Relaxed surfaces of ZnMg4O5 (C2/m)

Miller indices refer to the conventional cell with roughly a = 5.2 Å, b = 14.9 Å, c = 5.2 Å, beta = 109.5°. A slab's termination, or an adsorbate's site, needn't be the most stable one. Unless it was free, the lattice is the bulk crystal's, which may come from another functional.

A (10-1) slab (40 Mg, 50 O and 10 Zn atoms), relaxed in r2SCAN+rVV10:
100
Lattice="5.9478 0 0 0 14.8806 0 0 0 22.7889" pbc="T T F"
O 1.487 5.954 7.132
O 1.487 8.926 7.132
O 1.497 0 7.157
O 4.448 0 7.159
Mg 2.973 1.502 7.181
Zn 5.947 1.485 7.199
O 1.496 2.989 7.167
O 4.453 2.983 7.161
Mg 0 4.455 7.206
Mg 2.974 4.479 7.212
O 4.461 5.95 7.175
Mg 0.001 7.44 7.216
Mg 2.973 7.44 7.216
O 4.461 8.93 7.175
Mg 0 10.426 7.206
Mg 2.974 10.401 7.212
O 1.496 11.891 7.167
O 4.453 11.897 7.161
Mg 2.973 13.378 7.181
Zn 5.947 13.395 7.199
Mg 1.487 0 9.283
Mg 4.461 0 9.282
O 0 1.484 9.322
O 2.974 1.483 9.257
Mg 1.487 2.971 9.287
Mg 4.461 2.954 9.286
O 2.99 4.439 9.293
O 5.933 4.44 9.289
Zn 1.486 5.948 9.277
Mg 4.462 5.937 9.281
O 3.003 7.44 9.293
O 5.92 7.44 9.294
Zn 1.486 8.932 9.277
Mg 4.462 8.944 9.281
O 2.99 10.442 9.293
O 5.933 10.441 9.289
Mg 1.487 11.909 9.287
Mg 4.461 11.927 9.286
O 0 13.397 9.322
O 2.974 13.398 9.257
O 1.464 0 11.395
O 4.485 0 11.394
Mg 0.001 1.498 11.394
Zn 2.975 1.486 11.394
O 1.474 2.995 11.391
O 4.475 2.995 11.397
Mg 0.001 4.479 11.394
Mg 2.975 4.462 11.394
O 1.488 5.953 11.419
O 4.461 5.953 11.37
Mg 0.001 7.44 11.394
Mg 2.975 7.44 11.394
O 1.488 8.928 11.419
O 4.461 8.928 11.37
Mg 0.001 10.402 11.394
Mg 2.975 10.419 11.394
O 1.474 11.885 11.391
O 4.475 11.885 11.397
Mg 0.001 13.382 11.394
Zn 2.975 13.394 11.394
Mg 1.488 0 13.507
Mg 4.462 0 13.506
O 0.001 1.484 13.467
O 2.976 1.483 13.531
Mg 1.488 2.954 13.503
Mg 4.462 2.971 13.502
O 0.017 4.44 13.5
O 2.959 4.439 13.496
Mg 1.487 5.937 13.508
Zn 4.463 5.948 13.512
O 0.03 7.44 13.495
O 2.947 7.44 13.496
Mg 1.487 8.944 13.508
Zn 4.463 8.932 13.512
O 0.017 10.441 13.5
O 2.959 10.442 13.496
Mg 1.488 11.927 13.503
Mg 4.462 11.909 13.502
O 0.001 13.397 13.467
O 2.976 13.398 13.531
O 1.501 0 15.63
O 4.452 0 15.632
Zn 0.002 1.485 15.59
Mg 2.976 1.502 15.607
O 1.496 2.983 15.628
O 4.453 2.989 15.621
Mg 0.001 4.455 15.583
Mg 2.975 4.479 15.577
O 1.488 5.95 15.614
Mg 0 7.44 15.573
Mg 2.976 7.44 15.572
O 1.488 8.93 15.614
Mg 0.001 10.426 15.583
Mg 2.975 10.401 15.577
O 1.496 11.897 15.628
O 4.453 11.891 15.621
Zn 0.002 13.395 15.59
Mg 2.976 13.378 15.607
O 4.462 5.954 15.657
O 4.462 8.926 15.657

A (151) slab (40 Mg, 50 O and 10 Zn atoms), relaxed in r2SCAN+rVV10:
100
Lattice="8.4176 0 0 2.1056 10.5182 0 0 0 22.7866" pbc="T T F"
O 4.209 3.165 7.131
O 2.104 9.467 7.119
O 2.094 1.049 7.173
Zn 4.208 1.049 7.208
Mg 8.419 1.042 7.198
O 6.325 1.052 7.174
O 8.419 3.144 7.162
Mg 2.106 3.15 7.201
Mg 6.312 3.153 7.204
O 2.12 5.252 7.172
Mg 4.209 5.268 7.213
O 6.299 5.253 7.17
Zn 8.419 5.253 7.211
Mg 6.321 7.345 7.19
Mg 2.099 7.359 7.203
O 4.208 7.365 7.164
O 8.42 7.372 7.167
Mg 4.216 9.467 7.201
O 6.316 9.451 7.159
Mg 8.413 9.478 7.203
O 4.209 1.031 9.32
Mg 6.311 1.05 9.288
Mg 2.107 1.051 9.289
O 8.418 1.072 9.267
O 2.079 3.152 9.289
Zn 4.209 3.153 9.275
O 6.339 3.153 9.29
Mg 8.419 3.165 9.287
Mg 2.104 5.246 9.278
O 4.213 5.285 9.292
Mg 6.315 5.261 9.29
O 8.415 5.262 9.325
O 2.103 7.338 9.283
Mg 4.21 7.374 9.284
O 6.316 7.36 9.261
Mg 8.418 7.36 9.284
Zn 2.104 9.465 9.269
O 4.235 9.466 9.29
Mg 6.315 9.457 9.278
O 8.394 9.465 9.29
O 6.289 1.05 11.392
O 2.128 1.05 11.395
Mg 4.208 1.06 11.406
Zn 8.419 1.052 11.394
Mg 6.313 3.146 11.381
Mg 2.105 3.158 11.395
O 4.205 3.161 11.418
O 8.422 3.179 11.397
O 6.309 5.237 11.39
O 2.109 5.256 11.369
Mg 4.209 5.259 11.391
Mg 8.419 5.27 11.406
Mg 2.106 7.356 11.381
O 4.186 7.366 11.391
Zn 6.312 7.364 11.393
O 8.442 7.367 11.395
O 2.106 9.45 11.409
Mg 4.21 9.467 11.393
O 6.314 9.484 11.378
Mg 8.419 9.467 11.393
Mg 2.104 1.042 13.503
O 4.211 1.078 13.503
Mg 6.314 1.056 13.502
O 8.415 1.056 13.526
O 2.101 3.132 13.495
Mg 4.21 3.17 13.509
O 6.316 3.154 13.462
Mg 8.417 3.155 13.497
Zn 2.105 5.263 13.511
O 4.234 5.264 13.498
Mg 6.313 5.251 13.499
O 8.392 5.263 13.497
O 6.314 7.344 13.52
O 2.105 7.385 13.466
Mg 4.207 7.365 13.497
Mg 8.42 7.366 13.499
Mg 2.104 9.477 13.509
O 4.185 9.468 13.497
Zn 6.316 9.469 13.517
O 8.443 9.47 13.497
O 6.311 1.044 15.62
O 2.106 1.052 15.622
Mg 4.215 1.057 15.583
Mg 8.41 1.071 15.597
Mg 2.105 3.148 15.574
O 4.194 3.164 15.615
Zn 6.312 3.163 15.576
O 8.433 3.163 15.617
Mg 4.208 5.266 15.586
O 6.313 5.272 15.625
Mg 8.419 5.263 15.583
Zn 2.106 7.367 15.578
O 4.22 7.368 15.614
Mg 6.313 7.374 15.588
O 8.407 7.365 15.613
O 2.103 9.483 15.628
Mg 4.204 9.468 15.585
Mg 8.424 9.456 15.583
O 2.105 5.252 15.656
O 6.316 9.468 15.667
